Relaxed crystal structures

Eu2CdZn (P4/mmm), relaxed in r2SCAN+rVV10:
{"group": "P4/mmm", "cell": {"a": 3.782, "c": 7.545}, "sites": [["Eu", "2g", 0, 0, 0.2649], ["Cd", "1c", 0.5, 0.5, 0], ["Zn", "1d", 0.5, 0.5, 0.5]]}

Eu2HgTl (Fm-3m), relaxed in r2SCAN+rVV10:
{"group": "Fm-3m", "cell": {"a": 7.749}, "sites": [["Eu", "8c", 0.25, 0.25, 0.25], ["Hg", "4a", 0, 0, 0], ["Tl", "4b", 0.5, 0.5, 0.5]]}

CaEu2Ga (P4/mmm), relaxed in r2SCAN+rVV10:
{"group": "P4/mmm", "cell": {"a": 3.813, "c": 9.244}, "sites": [["Ca", "1a", 0, 0, 0], ["Eu", "2h", 0.5, 0.5, 0.3164], ["Ga", "1b", 0, 0, 0.5]]}

LiEu2Zn (P4/mmm), relaxed in r2SCAN+rVV10:
{"group": "P4/mmm", "cell": {"a": 3.794, "c": 7.81}, "sites": [["Li", "1a", 0, 0, 0], ["Eu", "2h", 0.5, 0.5, 0.2762], ["Zn", "1b", 0, 0, 0.5]]}

Eu2InGe (Pbcm), relaxed in r2SCAN+rVV10:
{"group": "Pbcm", "cell": {"a": 6.046, "b": 11.902, "c": 5.915}, "sites": [["Eu", "4d", 0.0816, 0.1635, 0.25], ["Eu", "4d", 0.3346, 0.4841, 0.25], ["In", "4c", 0.564, 0.25, 0], ["Ge", "4d", 0.1595, 0.9027, 0.25]]}

NaEu2Zn (P4/mmm), relaxed in r2SCAN+rVV10:
{"group": "P4/mmm", "cell": {"a": 3.714, "c": 9.425}, "sites": [["Na", "1a", 0, 0, 0], ["Eu", "2h", 0.5, 0.5, 0.3103], ["Zn", "1b", 0, 0, 0.5]]}

LiEu2Mg (P4/mmm), relaxed in r2SCAN+rVV10:
{"group": "P4/mmm", "cell": {"a": 4.013, "c": 8.02}, "sites": [["Li", "1a", 0, 0, 0], ["Eu", "2h", 0.5, 0.5, 0.2513], ["Mg", "1b", 0, 0, 0.5]]}

LiEu2Hg (P4/mmm), relaxed in r2SCAN+rVV10:
{"group": "P4/mmm", "cell": {"a": 3.909, "c": 7.761}, "sites": [["Li", "1a", 0, 0, 0], ["Eu", "2h", 0.5, 0.5, 0.2678], ["Hg", "1b", 0, 0, 0.5]]}

CaEu2Zn (P4/mmm), relaxed in r2SCAN+rVV10:
{"group": "P4/mmm", "cell": {"a": 3.763, "c": 9.448}, "sites": [["Ca", "1a", 0, 0, 0], ["Eu", "2h", 0.5, 0.5, 0.3138], ["Zn", "1b", 0, 0, 0.5]]}

LiEu2Al (P4/mmm), relaxed in r2SCAN+rVV10:
{"group": "P4/mmm", "cell": {"a": 3.904, "c": 7.641}, "sites": [["Li", "1a", 0, 0, 0], ["Eu", "2h", 0.5, 0.5, 0.2741], ["Al", "1b", 0, 0, 0.5]]}

Eu2CdTl (Fm-3m), relaxed in r2SCAN+rVV10:
{"group": "Fm-3m", "cell": {"a": 7.791}, "sites": [["Eu", "8c", 0.25, 0.25, 0.25], ["Cd", "4a", 0, 0, 0], ["Tl", "4b", 0.5, 0.5, 0.5]]}

Eu2MgZn (P4/mmm), relaxed in r2SCAN+rVV10:
{"group": "P4/mmm", "cell": {"a": 3.766, "c": 7.969}, "sites": [["Eu", "2g", 0, 0, 0.2776], ["Mg", "1c", 0.5, 0.5, 0], ["Zn", "1d", 0.5, 0.5, 0.5]]}

Eu2GaSi (Amm2), relaxed in r2SCAN+rVV10:
{"group": "Amm2", "cell": {"a": 4.102, "b": 4.519, "c": 11.226}, "sites": [["Eu", "2a", 0, 0, 0], ["Eu", "2b", 0.5, 0, 0.2868], ["Ga", "2a", 0, 0, 0.7069], ["Si", "2b", 0.5, 0, 0.5767]]}
